Relaxed structures from a DFT study of Co substituting for Cu at the Σ5 (310)[001] symmetric tilt grain boundary in θ-CuAl2

They can include metastable forms and reference structures, such as a clean host or a free molecule. Learned potentials proposed many of the starting structures, and made any amorphous part.

A periodic cell (Al112CoCu55), relaxed in r2SCAN with the first 28 atoms held:
168
Lattice="9.5995 0 0 -2.3999 9.4891 0 0 0 26.7024" pbc="T T T"
Cu 1.197 1.057 0
Cu 3.603 1.057 0
Cu 5.996 1.057 0
Cu 8.403 1.057 0
Al 0 3.394 0
Al 4.8 3.394 0
Al 2.4 5.23 0
Al 7.2 5.23 0
Al 0 6.384 0
Al 4.8 6.384 0
Al 2.4 8.301 0
Al 7.2 8.301 0
Al 0 8.804 1.514
Al 4.8 8.804 1.514
Al 2.4 2.554 1.641
Al 7.2 2.554 1.641
Cu -1.173 4.744 1.987
Cu 1.174 4.744 1.987
Cu 3.627 4.744 1.987
Cu 5.973 4.744 1.987
Cu -1.173 4.744 24.716
Cu 1.174 4.744 24.716
Cu 3.627 4.744 24.716
Cu 5.973 4.744 24.716
Al 2.4 2.554 25.062
Al 7.2 2.554 25.062
Al 0 8.804 25.188
Al 4.8 8.804 25.188
Al 0 0.728 2.248
Al 4.802 0.727 2.247
Al 2.399 6.948 2.278
Al 7.197 6.948 2.277
Al -0.004 3.116 3.523
Al 4.796 3.115 3.52
Al -0.002 6.301 3.621
Al 4.797 6.298 3.623
Cu -1.198 8.56 3.79
Cu 1.194 8.56 3.797
Cu 3.602 8.56 3.794
Cu 5.992 8.559 3.8
Al 2.396 1.307 4.079
Al 7.198 1.308 4.082
Al 2.398 4.497 4.22
Al 7.197 4.497 4.219
Al 2.391 6.933 5.395
Al 7.187 6.931 5.392
Al -0.006 0.591 5.469
Al 4.793 0.595 5.467
Cu 1.192 2.829 5.743
Cu 3.59 2.829 5.735
Cu 5.993 2.833 5.74
Cu 8.39 2.828 5.738
Al -0.01 5.08 6.007
Al 4.784 5.078 6.016
Al -0.011 8.274 6.06
Al 4.787 8.277 6.064
Al 2.389 1.192 7.297
Al 7.18 1.192 7.3
Al 2.385 4.399 7.361
Al 7.183 4.408 7.358
Cu 1.191 6.642 7.648
Cu 5.971 6.634 7.643
Cu -1.216 6.652 7.624
Cu 3.582 6.653 7.631
Al 2.383 8.886 7.888
Al 7.182 8.883 7.889
Al -0.014 2.544 7.978
Al 4.786 2.555 7.973
Al -0.026 4.986 9.143
Al 4.731 4.978 9.221
Al -0.017 8.167 9.284
Al 4.776 8.182 9.282
Cu 3.579 0.91 9.549
Cu 1.194 0.934 9.554
Cu 5.973 0.943 9.572
Cu 8.371 0.911 9.558
Al 7.188 3.173 9.738
Al 2.421 3.211 9.791
Al 7.191 6.367 9.84
Al 2.42 6.31 9.902
Al -0.031 2.509 11.064
Al 4.746 2.595 11.106
Al 2.376 8.752 11.093
Al 7.167 8.752 11.102
Cu 1.17 4.723 11.38
Co 3.553 4.709 11.379
Cu 6.041 4.74 11.365
Cu 8.359 4.722 11.387
Al -0.048 6.918 11.718
Al 4.682 6.861 11.69
Al 2.375 0.62 11.811
Al 7.167 0.691 11.835
Al 2.472 3.116 13.065
Al 4.767 1.15 13.327
Al 4.746 4.447 13.33
Al 2.386 6.045 13.267
Cu 1.177 8.387 13.342
Cu 3.565 8.431 13.348
Cu 5.959 8.405 13.326
Al -0.038 1.173 13.354
Al 7.084 3.117 13.38
Al -0.024 4.093 13.367
Al 7.195 6.09 13.359
Cu -1.239 8.428 13.353
Al 2.375 0.723 14.826
Al 7.158 0.681 14.857
Al -0.024 6.909 14.971
Al 4.757 6.942 14.995
Cu 1.201 4.738 15.318
Cu 5.992 4.737 15.337
Cu 8.346 4.735 15.326
Cu 3.541 4.745 15.365
Al -0.034 2.532 15.647
Al 4.759 2.54 15.573
Al 2.356 8.766 15.584
Al 7.161 8.757 15.585
Al 2.37 6.373 16.864
Al 7.171 6.363 16.863
Al 2.368 3.189 16.971
Al 7.16 3.179 16.959
Cu 1.176 0.92 17.128
Cu 3.561 0.931 17.122
Cu 5.965 0.929 17.13
Cu 8.36 0.919 17.135
Al -0.031 8.178 17.411
Al 4.767 8.183 17.428
Al -0.029 4.988 17.555
Al 4.772 4.993 17.574
Al -0.019 2.549 18.723
Al 4.778 2.552 18.724
Al 2.364 8.899 18.806
Al 7.171 8.896 18.811
Cu -1.223 6.66 19.079
Cu 1.173 6.656 19.074
Cu 3.574 6.667 19.088
Cu 5.974 6.659 19.081
Al 7.182 4.41 19.343
Al 2.378 1.202 19.393
Al 7.175 1.202 19.396
Al 2.385 4.414 19.353
Al -0.014 8.292 20.643
Al 4.787 8.294 20.647
Al -0.02 5.081 20.695
Al 4.781 5.079 20.695
Cu 1.19 2.835 20.962
Cu 3.588 2.829 20.964
Cu 5.991 2.836 20.963
Cu 8.388 2.831 20.96
Al -0.005 0.596 21.233
Al 4.794 0.596 21.231
Al 2.382 6.938 21.32
Al 7.184 6.936 21.319
Al 2.397 4.498 22.483
Al 7.198 4.5 22.483
Al 2.392 1.31 22.622
Al 7.192 1.309 22.619
Cu -1.198 8.564 22.91
Cu 1.192 8.566 22.909
Cu 3.602 8.563 22.91
Cu 5.992 8.565 22.911
Al 0 6.304 23.081
Al 4.801 6.303 23.081
Al -0.005 3.12 23.178
Al 4.796 3.119 23.179
Al 2.398 6.949 24.427
Al 7.198 6.949 24.428
Al 0.003 0.729 24.455
Al 4.801 0.727 24.456

A periodic cell (Al112CoCu55), relaxed in r2SCAN with the first 28 atoms held:
168
Lattice="9.5995 0 0 -2.3999 9.4891 0 0 0 26.7024" pbc="T T T"
Cu 1.197 1.057 0
Cu 3.603 1.057 0
Cu 5.996 1.057 0
Cu 8.403 1.057 0
Al 0 3.394 0
Al 4.8 3.394 0
Al 2.4 5.23 0
Al 7.2 5.23 0
Al 0 6.384 0
Al 4.8 6.384 0
Al 2.4 8.301 0
Al 7.2 8.301 0
Al 0 8.804 1.514
Al 4.8 8.804 1.514
Al 2.4 2.554 1.641
Al 7.2 2.554 1.641
Cu -1.173 4.744 1.987
Cu 1.174 4.744 1.987
Cu 3.627 4.744 1.987
Cu 5.973 4.744 1.987
Cu -1.173 4.744 24.716
Cu 1.174 4.744 24.716
Cu 3.627 4.744 24.716
Cu 5.973 4.744 24.716
Al 2.4 2.554 25.062
Al 7.2 2.554 25.062
Al 0 8.804 25.188
Al 4.8 8.804 25.188
Al 0.001 0.732 2.247
Al 4.801 0.73 2.247
Al 2.399 6.948 2.276
Al 7.2 6.949 2.276
Al -0.005 3.117 3.524
Al 4.794 3.116 3.524
Al -0.003 6.301 3.62
Al 4.798 6.303 3.619
Cu -1.199 8.564 3.791
Cu 1.192 8.563 3.792
Cu 3.601 8.563 3.794
Cu 5.992 8.565 3.791
Al 2.396 1.31 4.082
Al 7.196 1.31 4.081
Al 2.397 4.497 4.219
Al 7.196 4.495 4.218
Al 2.388 6.936 5.384
Al 7.186 6.936 5.381
Al -0.008 0.594 5.468
Al 4.791 0.595 5.468
Cu 1.19 2.831 5.745
Cu 3.588 2.831 5.739
Cu 5.991 2.83 5.742
Cu 8.388 2.829 5.741
Al -0.015 5.077 6.008
Al 4.784 5.078 6.005
Al -0.012 8.291 6.056
Al 4.787 8.291 6.059
Al 2.38 1.197 7.309
Al 7.186 1.201 7.315
Al 2.381 4.408 7.358
Al 7.182 4.411 7.354
Cu -1.22 6.66 7.617
Cu 1.178 6.659 7.619
Cu 3.58 6.657 7.625
Cu 5.976 6.656 7.617
Al 2.383 8.896 7.894
Al 7.173 8.896 7.897
Al -0.019 2.544 7.985
Al 4.781 2.545 7.979
Al -0.02 4.987 9.134
Al 4.779 4.989 9.142
Al -0.03 8.182 9.277
Al 4.774 8.168 9.292
Cu 1.171 0.908 9.586
Cu 3.569 0.927 9.562
Cu 5.991 0.92 9.586
Cu 8.375 0.924 9.579
Al 2.378 3.183 9.746
Al 7.186 3.178 9.741
Al 2.378 6.38 9.838
Al 7.18 6.363 9.825
Al -0.019 2.539 11.125
Al 4.771 2.54 11.067
Al 2.366 8.775 11.108
Al 7.144 8.719 11.173
Cu 1.22 4.735 11.359
Cu 6.01 4.722 11.375
Cu 3.573 4.785 11.37
Cu 8.351 4.754 11.355
Al 0.009 6.936 11.708
Al 2.382 0.709 11.841
Al 4.877 6.973 11.781
Al 7.216 0.6 11.884
Al -0.064 1.116 13.354
Al 4.787 1.202 13.355
Al 2.316 3.114 13.355
Al 7.232 3.127 13.359
Al 4.772 4.178 13.354
Al -0.026 4.411 13.354
Al 2.397 6.09 13.353
Al 7.145 6.189 13.352
Cu -1.183 8.431 13.353
Cu 1.191 8.447 13.352
Cu 3.553 8.416 13.353
Co 5.998 8.448 13.353
Al 7.214 0.598 14.823
Al 2.38 0.705 14.865
Al 4.874 6.972 14.925
Al 0.006 6.936 14.998
Cu 1.217 4.736 15.349
Cu 6.007 4.724 15.332
Cu 3.57 4.787 15.335
Cu 8.348 4.757 15.351
Al 7.141 8.719 15.533
Al -0.022 2.541 15.582
Al 4.768 2.544 15.641
Al 2.363 8.775 15.598
Al 2.376 6.379 16.869
Al 7.177 6.361 16.883
Al 2.373 3.183 16.962
Al 7.18 3.178 16.966
Cu 1.167 0.908 17.117
Cu 3.565 0.927 17.143
Cu 5.988 0.92 17.117
Cu 8.371 0.924 17.127
Al -0.03 8.183 17.429
Al 4.774 8.169 17.415
Al -0.024 4.987 17.573
Al 4.775 4.989 17.565
Al -0.021 2.545 18.718
Al 4.779 2.547 18.725
Al 2.379 8.896 18.812
Al 7.169 8.895 18.808
Cu -1.222 6.661 19.09
Cu 1.175 6.658 19.088
Cu 3.577 6.658 19.081
Cu 5.974 6.655 19.09
Al 2.382 4.409 19.346
Al 7.184 4.411 19.349
Al 2.377 1.198 19.395
Al 7.182 1.201 19.39
Al -0.013 8.291 20.648
Al 4.787 8.292 20.646
Al -0.02 5.077 20.697
Al 4.779 5.077 20.7
Cu 1.189 2.833 20.959
Cu 3.586 2.829 20.965
Cu 5.99 2.832 20.96
Cu 8.387 2.828 20.962
Al -0.007 0.595 21.236
Al 4.794 0.596 21.235
Al 2.387 6.935 21.321
Al 7.185 6.935 21.325
Al 2.397 4.496 22.483
Al 7.196 4.495 22.485
Al 2.391 1.309 22.62
Al 7.191 1.309 22.621
Cu -1.198 8.563 22.911
Cu 1.192 8.564 22.913
Cu 3.601 8.563 22.909
Cu 5.992 8.565 22.914
Al 0 6.302 23.082
Al 4.801 6.304 23.082
Al -0.005 3.119 23.178
Al 4.794 3.118 23.178
Al 2.399 6.948 24.428
Al 7.199 6.948 24.428
Al 0.002 0.73 24.455
Al 4.801 0.73 24.455

A slab (Al112CoCu55), relaxed in r2SCAN with the first 28 atoms held:
168
Lattice="9.5995 0 0 -2.3999 9.4891 0 0 0 38.23" pbc="T T F"
Cu -1.171 4.779 16.171
Cu 1.175 4.779 16.171
Cu 3.628 4.779 16.171
Cu 5.974 4.779 16.171
Al 2.402 2.585 16.505
Al 7.201 2.585 16.505
Al 0.002 8.845 16.641
Al 4.801 8.845 16.641
Al 0.002 6.408 18.136
Al 4.801 6.408 18.136
Cu 1.198 1.093 18.152
Cu 3.605 1.093 18.152
Cu 5.998 1.093 18.152
Cu 8.405 1.093 18.152
Al 0.002 3.423 18.158
Al 4.801 3.423 18.158
Al 2.402 5.254 18.166
Al 7.201 5.254 18.166
Al 2.402 8.339 18.163
Al 7.201 8.339 18.163
Al 0.002 8.835 19.67
Al 4.801 8.835 19.67
Al 2.402 2.576 19.808
Al 7.201 2.576 19.808
Cu -1.171 4.767 20.154
Cu 1.176 4.767 20.154
Cu 3.628 4.767 20.154
Cu 5.975 4.767 20.154
Al 2.413 0.142 6.518
Al 7.213 0.141 6.519
Al 0.011 6.916 6.59
Al 4.811 6.916 6.591
Cu -1.177 4.748 6.792
Cu 1.204 4.749 6.789
Cu 3.623 4.749 6.792
Cu 6.003 4.749 6.79
Al 2.414 8.762 7.14
Al 7.214 8.762 7.14
Al 0.013 2.617 7.184
Al 4.812 2.617 7.184
Al 2.41 3.214 8.348
Al 7.21 3.214 8.348
Al 2.414 6.342 8.287
Al 7.214 6.342 8.288
Cu 1.215 0.979 8.628
Cu 3.605 0.978 8.628
Cu 6.015 0.979 8.628
Cu 8.405 0.978 8.628
Al 0.018 5.065 9.022
Al 4.817 5.065 9.022
Al 0.012 8.247 8.976
Al 4.812 8.248 8.977
Al 0.006 2.603 10.167
Al 4.805 2.603 10.167
Al 2.412 8.93 10.276
Al 7.211 8.93 10.276
Cu -1.189 6.697 10.547
Cu 1.218 6.698 10.547
Cu 3.611 6.697 10.548
Cu 6.018 6.697 10.548
Al 2.412 4.451 10.759
Al 7.212 4.451 10.759
Al 2.407 1.225 10.881
Al 7.207 1.225 10.88
Al 0.008 5.128 12.144
Al 4.808 5.127 12.144
Al 0.009 8.323 12.116
Al 4.809 8.323 12.115
Cu 1.206 2.885 12.399
Cu 3.603 2.886 12.404
Cu 6.006 2.885 12.399
Cu 8.403 2.886 12.404
Al 0.004 0.637 12.688
Al 4.804 0.637 12.688
Al 2.412 6.974 12.778
Al 7.212 6.974 12.778
Al 2.399 4.54 13.942
Al 7.2 4.54 13.942
Al 7.203 1.35 14.064
Al 2.402 1.35 14.063
Cu -1.193 8.602 14.37
Cu 1.201 8.6 14.368
Cu 3.606 8.602 14.369
Cu 6.001 8.6 14.367
Al 0.003 6.339 14.541
Al 4.802 6.339 14.541
Al 0.004 3.155 14.627
Al 4.803 3.156 14.627
Al 0 0.77 15.909
Al 4.8 0.771 15.909
Al 2.401 6.984 15.893
Al 7.201 6.984 15.893
Al 0.001 0.749 20.407
Al 4.802 0.747 20.406
Al 2.402 6.972 20.435
Al 7.201 6.972 20.434
Al 0.008 3.139 21.677
Al 4.807 3.139 21.675
Al 0.002 6.323 21.792
Al 4.801 6.321 21.787
Cu -1.193 8.582 21.951
Cu 1.201 8.58 21.961
Cu 3.608 8.583 21.953
Cu 6 8.579 21.963
Al 2.403 1.327 22.244
Al 7.205 1.327 22.245
Al 2.404 4.535 22.381
Al 7.203 4.533 22.381
Al 0.009 0.616 23.633
Al 4.808 0.621 23.627
Al 2.412 6.958 23.569
Al 7.211 6.952 23.57
Cu 1.209 2.863 23.899
Cu 3.606 2.865 23.887
Cu 6.01 2.864 23.895
Cu 8.406 2.864 23.89
Al 0.012 5.115 24.183
Al 4.811 5.114 24.182
Al 0.006 8.294 24.219
Al 4.805 8.296 24.22
Al 2.409 1.215 25.431
Al 7.21 1.218 25.434
Al 2.411 4.428 25.529
Al 7.212 4.433 25.532
Cu -1.183 6.68 25.813
Cu 1.222 6.674 25.834
Cu 3.615 6.683 25.804
Cu 6.005 6.662 25.824
Al 2.412 8.917 26.05
Al 0.007 2.602 26.127
Al 4.807 2.606 26.117
Al 7.211 8.916 26.052
Al 0.008 5.018 27.334
Al 4.773 5.007 27.393
Al 0.012 8.23 27.458
Al 4.812 8.237 27.451
Cu 1.224 0.999 27.674
Cu 3.605 0.968 27.657
Cu 6.008 0.997 27.678
Cu 8.406 0.971 27.671
Al 7.232 3.205 27.924
Al 2.449 3.263 27.968
Al 7.23 6.377 28.04
Al 2.459 6.327 28.082
Al 4.782 2.588 29.219
Al 2.399 8.83 29.168
Al 7.204 8.828 29.181
Al 0.006 2.501 29.258
Cu 6.049 4.741 29.549
Cu -1.176 4.732 29.599
Cu 1.18 4.738 29.583
Co 3.622 4.745 29.562
Al 4.777 6.902 29.836
Al 2.4 0.608 29.937
Al 7.184 0.647 29.932
Al -0.007 6.969 29.878
Al 2.474 3.081 30.957
Al 2.448 6.326 30.986
Al 7.212 3.071 31.141
Al 7.201 6.357 31.054
Cu -1.228 8.51 31.413
Cu 1.215 8.473 31.41
Cu 3.573 8.534 31.391
Cu 5.979 8.466 31.379
Al -0.08 1.153 31.636
Al 4.716 1.229 31.602
Al 4.813 4.032 31.6
Al 0.051 3.851 31.719
